Relaxed structures from a DFT study of an adlayer of C6H6 on Si-terminated C54-TiSi2(111)

They can include metastable forms and reference structures, such as a clean host or a free molecule. Learned potentials proposed many of the starting structures, and made any amorphous part.

A slab (C18H18Si48Ti24), relaxed in rev-vdW-DF2 with the first 30 atoms held:
108
Lattice="11.8869 0 0 -3.2621 11.4608 0 0 0 27.5" pbc="T T F"
Si 0.07 2.651 6
Si 6.014 2.651 6
Si 2.945 6.471 6
Si 8.889 6.471 6
Si -0.123 10.292 6
Si 5.82 10.292 6
Si 3.042 1.896 6.934
Si 8.986 1.896 6.934
Si -0.026 5.716 6.934
Si 5.917 5.716 6.934
Si 2.849 9.536 6.934
Si 8.792 9.536 6.934
Ti 5.072 0.384 7.256
Ti 11.016 0.384 7.256
Ti 2.004 4.204 7.256
Ti 7.947 4.204 7.256
Ti -1.065 8.024 7.256
Ti 4.879 8.024 7.256
Ti -0.968 3.448 8.19
Ti 4.975 3.448 8.19
Ti 1.907 7.269 8.19
Ti 7.85 7.269 8.19
Ti -1.162 11.089 8.19
Ti 4.782 11.089 8.19
Si 1.062 1.936 8.512
Si 7.005 1.936 8.512
Si 3.937 5.757 8.512
Si 9.88 5.757 8.512
Si 0.868 9.577 8.512
Si 6.812 9.577 8.512
Si 3.993 1.215 9.456
Si 9.939 1.214 9.457
Si 0.927 5.032 9.459
Si 6.873 5.03 9.458
Si -2.139 8.851 9.459
Si 3.803 8.852 9.457
Si 2.918 3.457 9.731
Si 8.865 3.455 9.741
Si -0.146 7.271 9.74
Si 5.795 7.271 9.734
Si 2.722 11.097 9.729
Si 8.666 11.095 9.729
Si -0.051 2.702 10.528
Si 5.898 2.706 10.54
Si 2.821 6.522 10.542
Si 8.77 6.519 10.548
Si -0.244 10.348 10.536
Si 5.701 10.347 10.535
Ti 1.989 1.188 11.133
Ti 7.936 1.185 11.127
Ti -1.073 5.003 11.136
Ti 4.868 5.008 11.129
Ti 1.795 8.827 11.126
Ti 7.739 8.824 11.125
Ti 4.925 0.445 11.904
Ti 10.864 0.445 11.903
Ti 1.866 4.276 11.906
Ti 7.799 4.273 11.903
Ti -1.209 8.085 11.9
Ti 4.735 8.087 11.894
Si 3.823 2.75 12.226
Si -2.32 10.387 12.225
Si 3.628 10.389 12.222
Si 9.737 2.75 12.281
Si 0.743 6.573 12.285
Si 6.683 6.573 12.271
Si 0.187 2.614 12.875
Si 6.158 2.594 12.897
Si 3.083 6.437 12.906
Si 9.022 6.431 12.912
Si 0.005 10.238 12.9
Si 5.951 10.23 12.899
H 2.958 9.09 15.059
H 2.828 2.576 15.307
H 9.153 9.065 15.272
H 6.778 0.034 15.384
H 0.88 0.066 15.396
H 4.972 3.842 15.383
C 2.243 9.759 15.547
C 8.344 9.717 15.613
C 2.843 3.603 15.681
C 4.047 4.31 15.73
C 2.553 11.109 15.726
C 8.538 11.1 15.674
H 0.75 8.219 15.79
H 6.951 8.091 15.884
C 7.106 9.17 15.952
C 1 9.269 15.955
C 10.758 0.473 16.084
H 10.906 1.554 16.126
H 0.716 3.665 16.059
C 1.659 4.213 16.102
C 4.067 5.626 16.193
H 5.009 6.18 16.221
C 4.889 0.505 16.325
C 6.064 10.005 16.367
C 6.261 11.386 16.437
H 5.132 1.56 16.467
C 1.681 5.527 16.576
C 2.884 6.234 16.622
H 5.094 9.579 16.636
C 0.076 10.125 16.561
C 3.652 0.012 16.746
H 8.71 0.576 16.765
H 0.755 5.999 16.912
H -0.892 9.741 16.888
H 2.899 7.26 16.993
H 2.932 0.682 17.221

A slab (C18H18Si48Ti24), relaxed in rev-vdW-DF2 with the first 30 atoms held:
108
Lattice="11.8869 0 0 -3.2621 11.4608 0 0 0 27.5" pbc="T T F"
Si 0.07 2.651 6
Si 6.014 2.651 6
Si 2.945 6.471 6
Si 8.889 6.471 6
Si -0.123 10.292 6
Si 5.82 10.292 6
Si 3.042 1.896 6.934
Si 8.986 1.896 6.934
Si -0.026 5.716 6.934
Si 5.917 5.716 6.934
Si 2.849 9.536 6.934
Si 8.792 9.536 6.934
Ti 5.072 0.384 7.256
Ti 11.016 0.384 7.256
Ti 2.004 4.204 7.256
Ti 7.947 4.204 7.256
Ti -1.065 8.024 7.256
Ti 4.879 8.024 7.256
Ti -0.968 3.448 8.19
Ti 4.975 3.448 8.19
Ti 1.907 7.269 8.19
Ti 7.85 7.269 8.19
Ti -1.162 11.089 8.19
Ti 4.782 11.089 8.19
Si 1.062 1.936 8.512
Si 7.005 1.936 8.512
Si 3.937 5.757 8.512
Si 9.88 5.757 8.512
Si 0.868 9.577 8.512
Si 6.812 9.577 8.512
Si 3.993 1.212 9.456
Si 9.942 1.21 9.458
Si 0.927 5.033 9.46
Si 6.873 5.031 9.46
Si -2.139 8.852 9.46
Si 3.803 8.851 9.46
Si 2.92 3.455 9.736
Si 8.866 3.453 9.737
Si -0.146 7.274 9.741
Si 5.796 7.273 9.739
Si 2.725 11.093 9.731
Si 8.673 11.093 9.736
Si -0.049 2.702 10.536
Si 5.893 2.702 10.533
Si 2.822 6.526 10.536
Si 8.771 6.523 10.533
Si -0.243 10.343 10.536
Si 5.704 10.343 10.538
Ti 1.991 1.184 11.131
Ti 7.935 1.183 11.125
Ti -1.074 5.004 11.135
Ti 4.866 5.004 11.133
Ti 1.799 8.828 11.135
Ti 7.744 8.824 11.13
Ti 10.867 0.449 11.896
Ti 4.926 0.453 11.891
Ti 1.858 4.273 11.903
Ti 7.8 4.272 11.898
Ti -1.206 8.093 11.908
Ti 4.733 8.093 11.901
Si 3.62 10.396 12.249
Si 3.805 2.749 12.253
Si 9.74 2.748 12.275
Si 0.746 6.573 12.276
Si 6.675 6.572 12.276
Si -2.327 10.392 12.264
Si 0.194 2.604 12.891
Si 6.141 2.617 12.885
Si 3.084 6.425 12.898
Si 9.015 6.421 12.884
Si 0.005 10.26 12.899
Si 5.948 10.25 12.901
H 5.722 0.374 15.194
H 8.231 8.431 15.389
H 8.292 10.915 15.398
C 3.365 11.423 15.648
H 7.654 1.864 15.695
C 9.151 8.952 15.667
H 2.608 9.403 15.665
C -2.702 10.348 15.67
H 3.56 2.181 15.753
H 5.471 3.772 15.752
C 7.71 0.798 15.93
C 3.378 3.25 15.883
C 4.452 4.142 15.881
C 3.446 10.056 15.92
H 1.765 0.647 16.002
H 1.232 3.032 16.045
C 2.074 3.727 16.044
C 4.223 5.51 16.028
H 5.064 6.207 16.005
H -1.615 7.133 15.987
C -1.59 8.225 15.998
C -1.523 11.016 16.008
C 1.844 5.094 16.201
C 2.918 5.986 16.189
H 0.824 5.466 16.319
H 2.738 7.056 16.307
C -0.413 8.894 16.341
C -0.378 10.29 16.346
C 8.871 0.267 16.493
C 4.606 9.527 16.49
H 0.48 8.324 16.608
H 0.541 10.812 16.622
H 9.72 0.92 16.71
H 4.673 8.46 16.709
C 5.686 10.363 16.78
H 6.593 9.949 17.226

A slab (C18H18Si48Ti24), relaxed in rev-vdW-DF2 with the first 30 atoms held:
108
Lattice="11.8869 0 0 -3.2621 11.4608 0 0 0 27.5" pbc="T T F"
Si 0.07 2.651 6
Si 6.014 2.651 6
Si 2.945 6.471 6
Si 8.889 6.471 6
Si -0.123 10.292 6
Si 5.82 10.292 6
Si 3.042 1.896 6.934
Si 8.986 1.896 6.934
Si -0.026 5.716 6.934
Si 5.917 5.716 6.934
Si 2.849 9.536 6.934
Si 8.792 9.536 6.934
Ti 5.072 0.384 7.256
Ti 11.016 0.384 7.256
Ti 2.004 4.204 7.256
Ti 7.947 4.204 7.256
Ti -1.065 8.024 7.256
Ti 4.879 8.024 7.256
Ti -0.968 3.448 8.19
Ti 4.975 3.448 8.19
Ti 1.907 7.269 8.19
Ti 7.85 7.269 8.19
Ti -1.162 11.089 8.19
Ti 4.782 11.089 8.19
Si 1.062 1.936 8.512
Si 7.005 1.936 8.512
Si 3.937 5.757 8.512
Si 9.88 5.757 8.512
Si 0.868 9.577 8.512
Si 6.812 9.577 8.512
Si 3.997 1.213 9.459
Si 9.941 1.212 9.459
Si 0.928 5.033 9.456
Si 6.87 5.033 9.457
Si -2.141 8.85 9.46
Si 3.803 8.851 9.46
Si 2.92 3.454 9.732
Si 8.864 3.454 9.732
Si -0.147 7.273 9.739
Si 5.796 7.274 9.739
Si 2.727 11.093 9.736
Si 8.67 11.093 9.74
Si -0.048 2.703 10.534
Si 5.896 2.704 10.533
Si 2.825 6.521 10.537
Si 8.769 6.521 10.542
Si -0.244 10.341 10.533
Si 5.702 10.345 10.537
Ti 1.991 1.184 11.132
Ti 7.935 1.186 11.128
Ti -1.075 5.004 11.128
Ti 4.867 5.004 11.131
Ti 1.798 8.822 11.129
Ti 7.742 8.824 11.132
Ti 4.93 0.455 11.901
Ti 10.87 0.456 11.905
Ti 1.855 4.275 11.892
Ti 7.797 4.274 11.893
Ti -1.216 8.093 11.9
Ti 4.731 8.091 11.904
Si 3.809 2.752 12.248
Si 9.752 2.755 12.253
Si 0.729 6.574 12.275
Si 6.678 6.57 12.271
Si -2.339 10.393 12.274
Si 3.612 10.394 12.257
Si 0.192 2.622 12.896
Si 6.137 2.615 12.896
Si 3.064 6.436 12.899
Si 9.018 6.429 12.903
Si 5.948 10.248 12.892
Si -0.004 10.264 12.886
H 8.52 3.742 15.235
H 2.688 3.765 15.156
H 2.202 1.329 15.31
H 8.184 1.278 15.299
H 2.901 10.099 15.25
H 0.781 8.802 15.374
C 3.446 3.079 15.546
C 3.169 1.713 15.642
C 9.133 1.707 15.631
C 9.324 3.091 15.589
C 2.894 9.108 15.712
H 4.919 4.633 15.828
C 1.704 8.382 15.782
C 4.697 3.568 15.93
H -1.188 4.723 15.926
C 10.547 3.642 15.979
C 4.137 0.839 16.142
C 10.163 0.875 16.074
H 5.011 9.12 16.146
H 6.755 11.254 16.103
C 4.077 8.558 16.211
H 0.657 11.233 16.225
C 5.663 2.694 16.433
C -0.31 2.808 16.422
H 0.762 6.538 16.397
C 1.694 7.107 16.35
C 5.381 1.329 16.544
C 11.382 1.425 16.475
H 6.637 3.075 16.744
H 0.647 3.235 16.73
H 0.299 0.775 16.827
C 4.066 7.286 16.787
H 6.134 0.646 16.945
C 2.875 6.56 16.857
H 4.99 6.859 17.184
H 2.868 5.566 17.308

A slab (C24H24Si48Ti24), relaxed in rev-vdW-DF2 with the first 30 atoms held:
120
Lattice="11.8869 0 0 -3.2621 11.4608 0 0 0 27.5" pbc="T T F"
Si 0.07 2.651 6
Si 6.014 2.651 6
Si 2.945 6.471 6
Si 8.889 6.471 6
Si -0.123 10.292 6
Si 5.82 10.292 6
Si 3.042 1.896 6.934
Si 8.986 1.896 6.934
Si -0.026 5.716 6.934
Si 5.917 5.716 6.934
Si 2.849 9.536 6.934
Si 8.792 9.536 6.934
Ti 5.072 0.384 7.256
Ti 11.016 0.384 7.256
Ti 2.004 4.204 7.256
Ti 7.947 4.204 7.256
Ti -1.065 8.024 7.256
Ti 4.879 8.024 7.256
Ti -0.968 3.448 8.19
Ti 4.975 3.448 8.19
Ti 1.907 7.269 8.19
Ti 7.85 7.269 8.19
Ti -1.162 11.089 8.19
Ti 4.782 11.089 8.19
Si 1.062 1.936 8.512
Si 7.005 1.936 8.512
Si 3.937 5.757 8.512
Si 9.88 5.757 8.512
Si 0.868 9.577 8.512
Si 6.812 9.577 8.512
Si 3.996 1.212 9.459
Si 9.94 1.212 9.459
Si 0.927 5.032 9.456
Si 6.869 5.032 9.456
Si -2.141 8.85 9.459
Si 3.802 8.85 9.459
Si 2.92 3.454 9.734
Si 8.863 3.454 9.733
Si -0.148 7.272 9.737
Si 5.795 7.273 9.737
Si 2.727 11.093 9.739
Si 8.671 11.093 9.74
Si -0.048 2.702 10.535
Si 5.895 2.702 10.535
Si 2.825 6.52 10.539
Si 8.768 6.519 10.539
Si -0.245 10.341 10.533
Si 5.7 10.342 10.535
Ti 1.991 1.183 11.131
Ti 7.934 1.184 11.13
Ti -1.077 5.003 11.129
Ti 4.866 5.003 11.13
Ti 1.797 8.822 11.13
Ti 7.741 8.822 11.129
Ti 4.925 0.457 11.902
Ti 10.868 0.457 11.903
Ti 1.853 4.274 11.893
Ti 7.797 4.274 11.893
Ti -1.216 8.092 11.899
Ti 4.729 8.091 11.901
Si 3.803 2.753 12.255
Si 9.747 2.753 12.255
Si 0.733 6.573 12.266
Si 6.679 6.572 12.261
Si -2.344 10.393 12.274
Si 3.602 10.393 12.268
Si 0.186 2.621 12.899
Si 6.13 2.621 12.898
Si 3.067 6.434 12.902
Si 9.014 6.433 12.901
Si -0.01 10.263 12.886
Si 5.935 10.26 12.889
H 8.002 9.553 15.048
H 2.328 9.793 15.137
H 8.445 3.705 15.198
H 2.586 3.763 15.209
H 2.058 1.33 15.292
H 8.015 1.255 15.325
H 6.445 7.627 15.295
H 0.442 8.171 15.28
C 3.032 1.689 15.636
C 8.98 1.657 15.646
C 9.223 3.03 15.565
C 3.331 3.053 15.58
C 8.261 8.722 15.709
C 2.448 8.864 15.7
C 7.391 7.637 15.842
C 1.392 7.953 15.776
C 10.468 3.543 15.94
H -1.23 4.616 15.856
H 4.823 4.575 15.918
C 4.588 3.51 15.983
C 3.983 0.785 16.111
C 9.975 0.798 16.119
H 0.487 11.18 16.162
H 6.522 11.186 16.191
C 3.665 8.576 16.322
H 4.494 9.285 16.256
H -1.731 9.581 16.29
C -0.423 2.683 16.409
C -2.413 8.733 16.4
C 5.237 1.241 16.525
C 11.215 1.311 16.504
C 5.54 2.604 16.456
H 0.731 6.036 16.519
C 1.556 6.751 16.469
H 0.55 3.081 16.706
C 7.74 6.561 16.661
H 6.523 2.957 16.777
H 7.065 5.706 16.758
H 5.978 0.533 16.902
H 0.103 0.638 16.88
C 3.826 7.378 17.022
C 2.771 6.465 17.094
C -2.067 7.66 17.224
C 8.953 6.572 17.352
H 4.776 7.158 17.512
H 2.898 5.526 17.637
H -1.118 7.67 17.764
H 9.225 5.729 17.991

A slab (C24H24Si48Ti24), relaxed in rev-vdW-DF2 with the first 30 atoms held:
120
Lattice="11.8869 0 0 -3.2621 11.4608 0 0 0 27.5" pbc="T T F"
Si 0.07 2.651 6
Si 6.014 2.651 6
Si 2.945 6.471 6
Si 8.889 6.471 6
Si -0.123 10.292 6
Si 5.82 10.292 6
Si 3.042 1.896 6.934
Si 8.986 1.896 6.934
Si -0.026 5.716 6.934
Si 5.917 5.716 6.934
Si 2.849 9.536 6.934
Si 8.792 9.536 6.934
Ti 5.072 0.384 7.256
Ti 11.016 0.384 7.256
Ti 2.004 4.204 7.256
Ti 7.947 4.204 7.256
Ti -1.065 8.024 7.256
Ti 4.879 8.024 7.256
Ti -0.968 3.448 8.19
Ti 4.975 3.448 8.19
Ti 1.907 7.269 8.19
Ti 7.85 7.269 8.19
Ti -1.162 11.089 8.19
Ti 4.782 11.089 8.19
Si 1.062 1.936 8.512
Si 7.005 1.936 8.512
Si 3.937 5.757 8.512
Si 9.88 5.757 8.512
Si 0.868 9.577 8.512
Si 6.812 9.577 8.512
Si 3.997 1.212 9.459
Si 9.941 1.212 9.459
Si 0.928 5.032 9.456
Si 6.871 5.032 9.456
Si -2.141 8.851 9.46
Si 3.802 8.851 9.46
Si 2.921 3.454 9.733
Si 8.864 3.454 9.733
Si -0.147 7.273 9.739
Si 5.796 7.273 9.739
Si 2.727 11.094 9.74
Si 8.671 11.094 9.74
Si -0.047 2.704 10.536
Si 5.897 2.704 10.536
Si 2.825 6.521 10.54
Si 8.769 6.521 10.54
Si -0.242 10.343 10.534
Si 5.701 10.343 10.534
Ti 1.993 1.186 11.132
Ti 7.936 1.186 11.132
Ti -1.075 5.005 11.129
Ti 4.868 5.005 11.129
Ti 1.798 8.823 11.13
Ti 7.741 8.823 11.13
Ti 4.928 0.46 11.903
Ti 10.871 0.46 11.903
Ti 1.856 4.277 11.893
Ti 7.799 4.277 11.892
Ti -1.213 8.094 11.901
Ti 4.73 8.094 11.901
Si 3.81 2.758 12.253
Si 9.754 2.758 12.252
Si 0.733 6.574 12.272
Si 6.676 6.574 12.272
Si -2.342 10.394 12.268
Si 3.602 10.394 12.268
Si 0.197 2.62 12.899
Si 6.14 2.62 12.899
Si 3.069 6.44 12.903
Si 9.012 6.44 12.903
Si -0.01 10.27 12.889
Si 5.933 10.271 12.889
H 0.948 8.646 15.101
H 6.916 8.665 15.084
H 2.731 3.849 15.218
H 8.644 3.829 15.208
H 2.304 1.4 15.338
H 8.247 1.376 15.354
H 2.96 10.089 15.351
H 8.93 10.097 15.373
C 3.506 3.176 15.595
C 9.43 3.169 15.585
C 3.264 1.802 15.67
C 9.205 1.793 15.675
C 1.796 8.305 15.701
C 7.753 8.316 15.694
C 2.927 9.113 15.842
H -1.044 4.776 15.863
H 4.935 4.764 15.9
C 8.885 9.117 15.856
C 4.746 3.691 15.98
C 10.667 3.702 15.956
C 4.258 0.944 16.147
H 6.813 6.427 16.146
C 10.211 0.951 16.154
H 0.872 6.415 16.179
H 0.809 11.331 16.208
H 6.775 11.336 16.227
C 1.755 7.046 16.304
C 7.697 7.053 16.288
C -0.214 2.859 16.435
C 5.493 1.459 16.546
C 11.443 1.485 16.54
C 5.739 2.832 16.457
C -1.926 8.656 16.617
C 4.016 8.662 16.589
H 0.753 3.273 16.73
H -1.036 9.277 16.744
H 4.905 9.289 16.699
H 6.708 3.232 16.764
H 0.339 0.827 16.925
H 6.266 0.789 16.929
C 2.843 6.597 17.056
C 8.771 6.594 17.053
C -1.984 7.396 17.217
C 3.973 7.406 17.198
H 2.813 5.614 17.53
H 8.729 5.608 17.52
H -1.144 7.04 17.817
H 4.824 7.058 17.789

A slab (C24H24Si48Ti24), relaxed in rev-vdW-DF2 with the first 30 atoms held:
120
Lattice="11.8869 0 0 -3.2621 11.4608 0 0 0 27.5" pbc="T T F"
Si 0.07 2.651 6
Si 6.014 2.651 6
Si 2.945 6.471 6
Si 8.889 6.471 6
Si -0.123 10.292 6
Si 5.82 10.292 6
Si 3.042 1.896 6.934
Si 8.986 1.896 6.934
Si -0.026 5.716 6.934
Si 5.917 5.716 6.934
Si 2.849 9.536 6.934
Si 8.792 9.536 6.934
Ti 5.072 0.384 7.256
Ti 11.016 0.384 7.256
Ti 2.004 4.204 7.256
Ti 7.947 4.204 7.256
Ti -1.065 8.024 7.256
Ti 4.879 8.024 7.256
Ti -0.968 3.448 8.19
Ti 4.975 3.448 8.19
Ti 1.907 7.269 8.19
Ti 7.85 7.269 8.19
Ti -1.162 11.089 8.19
Ti 4.782 11.089 8.19
Si 1.062 1.936 8.512
Si 7.005 1.936 8.512
Si 3.937 5.757 8.512
Si 9.88 5.757 8.512
Si 0.868 9.577 8.512
Si 6.812 9.577 8.512
Si 3.997 1.213 9.46
Si 9.94 1.213 9.46
Si 0.927 5.032 9.456
Si 6.871 5.032 9.456
Si -2.14 8.851 9.46
Si 3.803 8.851 9.46
Si 2.92 3.454 9.733
Si 8.864 3.454 9.733
Si -0.147 7.273 9.738
Si 5.796 7.273 9.738
Si 2.727 11.094 9.74
Si 8.671 11.094 9.739
Si -0.048 2.703 10.535
Si 5.896 2.703 10.536
Si 2.825 6.52 10.539
Si 8.769 6.52 10.54
Si -0.241 10.344 10.537
Si 5.701 10.343 10.536
Ti 1.992 1.186 11.132
Ti 7.936 1.186 11.132
Ti -1.075 5.004 11.129
Ti 4.868 5.004 11.129
Ti 1.798 8.823 11.13
Ti 7.741 8.823 11.13
Ti 4.927 0.458 11.904
Ti 10.87 0.458 11.903
Ti 1.855 4.276 11.893
Ti 7.798 4.276 11.893
Ti -1.212 8.094 11.902
Ti 4.73 8.094 11.901
Si 3.808 2.756 12.255
Si 9.751 2.756 12.255
Si 0.735 6.573 12.267
Si 6.676 6.574 12.269
Si -2.339 10.394 12.265
Si 3.604 10.394 12.268
Si 0.193 2.621 12.899
Si 6.136 2.622 12.899
Si 3.07 6.438 12.902
Si 9.011 6.44 12.903
Si -0.007 10.262 12.893
Si 5.938 10.263 12.892
H 2.174 9.689 15.038
H 8.391 9.91 15.149
H 2.642 3.827 15.219
H 8.661 3.896 15.23
H 8.152 1.46 15.33
H 0.608 7.778 15.341
H 6.577 8.208 15.276
H 2.232 1.375 15.375
C 3.426 3.163 15.593
C 9.413 3.193 15.6
C 3.194 1.788 15.69
C 9.125 1.827 15.665
C 2.443 8.863 15.701
C 8.537 8.999 15.735
C 7.521 8.044 15.803
H -0.991 4.729 15.919
H 4.848 4.764 15.862
C 1.567 7.786 15.866
C 4.667 3.69 15.958
C 10.67 3.662 15.991
C 10.087 0.932 16.137
C 4.196 0.943 16.17
H 4.359 9.712 16.225
H 6.6 11.326 16.193
H -1.341 9.523 16.336
H 0.753 11.33 16.252
C 5.671 2.843 16.435
C -2.139 8.779 16.395
C 3.672 8.872 16.363
C 11.34 1.401 16.539
C 5.433 1.47 16.547
C -0.255 2.765 16.461
C 7.718 6.866 16.528
H 6.923 6.116 16.574
H 6.641 3.252 16.726
C 1.926 6.717 16.69
H 0.727 3.128 16.773
H 1.245 5.872 16.816
H 0.202 0.7 16.914
H 6.214 0.808 16.928
C -1.945 7.605 17.127
C 8.927 6.648 17.192
C 4.029 7.805 17.191
C 3.156 6.727 17.353
H -0.999 7.438 17.647
H 4.99 7.814 17.709
H 9.079 5.728 17.76
H 3.435 5.89 17.998

A slab (C24H24Si48Ti24), relaxed in rev-vdW-DF2 with the first 30 atoms held:
120
Lattice="11.8869 0 0 -3.2621 11.4608 0 0 0 27.5" pbc="T T F"
Si 0.07 2.651 6
Si 6.014 2.651 6
Si 2.945 6.471 6
Si 8.889 6.471 6
Si -0.123 10.292 6
Si 5.82 10.292 6
Si 3.042 1.896 6.934
Si 8.986 1.896 6.934
Si -0.026 5.716 6.934
Si 5.917 5.716 6.934
Si 2.849 9.536 6.934
Si 8.792 9.536 6.934
Ti 5.072 0.384 7.256
Ti 11.016 0.384 7.256
Ti 2.004 4.204 7.256
Ti 7.947 4.204 7.256
Ti -1.065 8.024 7.256
Ti 4.879 8.024 7.256
Ti -0.968 3.448 8.19
Ti 4.975 3.448 8.19
Ti 1.907 7.269 8.19
Ti 7.85 7.269 8.19
Ti -1.162 11.089 8.19
Ti 4.782 11.089 8.19
Si 1.062 1.936 8.512
Si 7.005 1.936 8.512
Si 3.937 5.757 8.512
Si 9.88 5.757 8.512
Si 0.868 9.577 8.512
Si 6.812 9.577 8.512
Si 3.998 1.212 9.46
Si 9.941 1.213 9.459
Si 0.927 5.032 9.455
Si 6.872 5.032 9.457
Si -2.141 8.85 9.46
Si 3.802 8.851 9.46
Si 2.92 3.453 9.733
Si 8.864 3.454 9.734
Si -0.148 7.273 9.738
Si 5.795 7.272 9.738
Si 2.728 11.094 9.741
Si 8.67 11.093 9.738
Si -0.047 2.703 10.536
Si 5.896 2.702 10.535
Si 2.824 6.52 10.538
Si 8.768 6.52 10.54
Si -0.241 10.343 10.533
Si 5.699 10.341 10.533
Ti 1.992 1.184 11.131
Ti 7.936 1.183 11.132
Ti -1.075 5.005 11.129
Ti 4.868 5.003 11.128
Ti 1.798 8.822 11.129
Ti 7.739 8.821 11.128
Ti 4.928 0.459 11.904
Ti 10.869 0.458 11.902
Ti 1.855 4.275 11.893
Ti 7.799 4.275 11.894
Ti -1.213 8.093 11.903
Ti 4.729 8.092 11.9
Si 3.809 2.756 12.254
Si 9.753 2.757 12.255
Si 0.735 6.573 12.268
Si 6.675 6.572 12.271
Si -2.345 10.391 12.259
Si 3.601 10.392 12.274
Si 0.195 2.618 12.9
Si 6.137 2.62 12.898
Si 3.072 6.432 12.9
Si 9.01 6.438 12.902
Si -0.018 10.276 12.886
Si 5.935 10.265 12.886
H 1.563 9.161 14.907
H 8.232 1.516 15.246
H 2.597 3.696 15.218
H 8.722 9.963 15.197
H 8.829 3.933 15.286
H 6.667 8.559 15.251
H 2.356 1.227 15.417
C 9.206 1.83 15.629
C 3.433 3.093 15.582
C 9.543 3.186 15.643
H 0.736 6.934 15.625
C 2.134 8.578 15.635
C 3.296 1.707 15.701
C 8.727 9.01 15.731
H 4.75 4.79 15.795
C 7.574 8.223 15.76
H 3.696 10.059 15.811
C 4.644 3.708 15.91
C 1.674 7.321 16.034
C 10.121 0.877 16.083
C 10.803 3.588 16.096
H -0.819 4.648 16.091
C 3.336 9.079 16.139
H 6.595 11.278 16.075
C 4.365 0.938 16.167
H -1.09 9.178 16.337
H 0.998 11.316 16.267
C 5.714 2.938 16.373
H 6.68 6.377 16.433
C 7.584 6.992 16.42
C -1.997 8.568 16.365
C 11.376 1.279 16.546
C 5.571 1.554 16.509
C -0.169 2.634 16.548
H 6.661 3.415 16.634
H 0.201 0.534 16.908
H 6.402 0.953 16.886
H 0.814 2.945 16.909
C 2.419 6.563 16.94
C -1.99 7.341 17.033
C 4.08 8.322 17.046
C 8.745 6.552 17.059
H 2.067 5.576 17.25
C 3.623 7.063 17.444
H 5.022 8.708 17.442
H -1.083 7.002 17.539
H 8.753 5.592 17.579
H 4.205 6.469 18.152

A slab (C30H30Si48Ti24), relaxed in rev-vdW-DF2 with the first 30 atoms held:
132
Lattice="11.8869 0 0 -3.2621 11.4608 0 0 0 27.5" pbc="T T F"
Si 0.07 2.651 6
Si 6.014 2.651 6
Si 2.945 6.471 6
Si 8.889 6.471 6
Si -0.123 10.292 6
Si 5.82 10.292 6
Si 3.042 1.896 6.934
Si 8.986 1.896 6.934
Si -0.026 5.716 6.934
Si 5.917 5.716 6.934
Si 2.849 9.536 6.934
Si 8.792 9.536 6.934
Ti 5.072 0.384 7.256
Ti 11.016 0.384 7.256
Ti 2.004 4.204 7.256
Ti 7.947 4.204 7.256
Ti -1.065 8.024 7.256
Ti 4.879 8.024 7.256
Ti -0.968 3.448 8.19
Ti 4.975 3.448 8.19
Ti 1.907 7.269 8.19
Ti 7.85 7.269 8.19
Ti -1.162 11.089 8.19
Ti 4.782 11.089 8.19
Si 1.062 1.936 8.512
Si 7.005 1.936 8.512
Si 3.937 5.757 8.512
Si 9.88 5.757 8.512
Si 0.868 9.577 8.512
Si 6.812 9.577 8.512
Si 6.849 5.035 9.435
Si 3.989 1.205 9.452
Si 9.953 1.211 9.461
Si 0.927 5.022 9.47
Si -2.139 8.843 9.463
Si 3.799 8.85 9.453
Si 2.936 3.462 9.73
Si -0.145 7.262 9.739
Si 5.796 7.281 9.733
Si 2.72 11.088 9.711
Si 8.674 11.096 9.739
Si 8.839 3.449 9.754
Si -0.018 2.692 10.489
Si 2.829 6.528 10.546
Si 8.746 6.478 10.532
Si -0.254 10.345 10.535
Si 5.703 10.331 10.541
Si 5.897 2.732 10.607
Ti 7.933 1.174 11.056
Ti 4.87 5.025 11.1
Ti 1.791 8.829 11.12
Ti 7.742 8.815 11.133
Ti 2.01 1.201 11.169
Ti -1.075 4.97 11.17
Ti 4.927 0.419 11.868
Ti 10.859 0.455 11.91
Ti 1.924 4.256 11.906
Ti 7.759 4.278 11.928
Ti -1.179 8.095 11.892
Ti 4.727 8.098 11.894
Si -2.329 10.389 12.23
Si 3.634 10.399 12.23
Si 4.017 2.775 12.275
Si 0.75 6.549 12.271
Si 6.662 6.58 12.291
Si 9.586 2.665 12.542
Si 0.098 2.7 12.817
Si 3.099 6.434 12.908
Si 9.006 6.511 12.874
Si 5.968 10.229 12.912
Si -0.005 10.27 12.905
Si 6.349 2.255 13.044
H 8.061 4.241 13.976
C 8.628 3.262 14.18
H 7.94 1.21 14.571
C 7.539 2.251 14.597
H 2.069 8.833 14.641
H 2.741 3.835 14.732
H 10.556 4.026 15.07
C 9.551 3.654 15.298
H 9.322 8.716 15.387
H -1.985 11.138 15.396
C 1.653 9.267 15.555
C -3 10.818 15.644
H 3.102 10.868 15.626
C 2.224 3.635 15.676
H 5.317 5.319 15.73
H 0.084 7.793 15.716
C 8.564 9.458 15.651
H 3.015 1.63 15.845
H 1.323 5.595 15.764
H 4.358 7.616 15.77
C 11.178 0.309 15.967
H 11.43 1.372 15.965
C 6.99 2.539 15.955
H 7.017 7.986 15.991
C 7.272 9.048 15.983
C 2.241 10.403 16.116
H 5.987 2.176 16.205
C 0.546 8.675 16.167
C 2.394 2.403 16.308
C 1.432 4.627 16.258
C 6.305 10.001 16.322
C 6.627 11.36 16.316
H 9.138 0.644 16.59
C 9.102 3.607 16.571
C 4.805 5.685 16.625
H 5.301 9.678 16.607
C 4.27 6.973 16.651
C 7.746 3.178 16.876
C 0.03 9.214 17.347
C 1.73 10.938 17.3
H 9.758 3.909 17.391
C 1.771 2.164 17.535
C 0.814 4.388 17.485
H 5.458 0.358 17.749
H 5.053 3.835 17.709
C 4.665 4.854 17.738
C 3.612 7.436 17.794
H 3.189 8.441 17.813
H -0.84 8.758 17.823
H 7.357 3.361 17.88
C 0.627 10.341 17.917
H 1.891 1.198 18.028
H 0.212 5.171 17.953
C 0.982 3.156 18.122
H 0.23 10.757 18.845
C 4.005 5.312 18.877
C 3.483 6.606 18.908
H 0.495 2.967 19.082
H 3.887 4.653 19.74
H 2.965 6.967 19.798
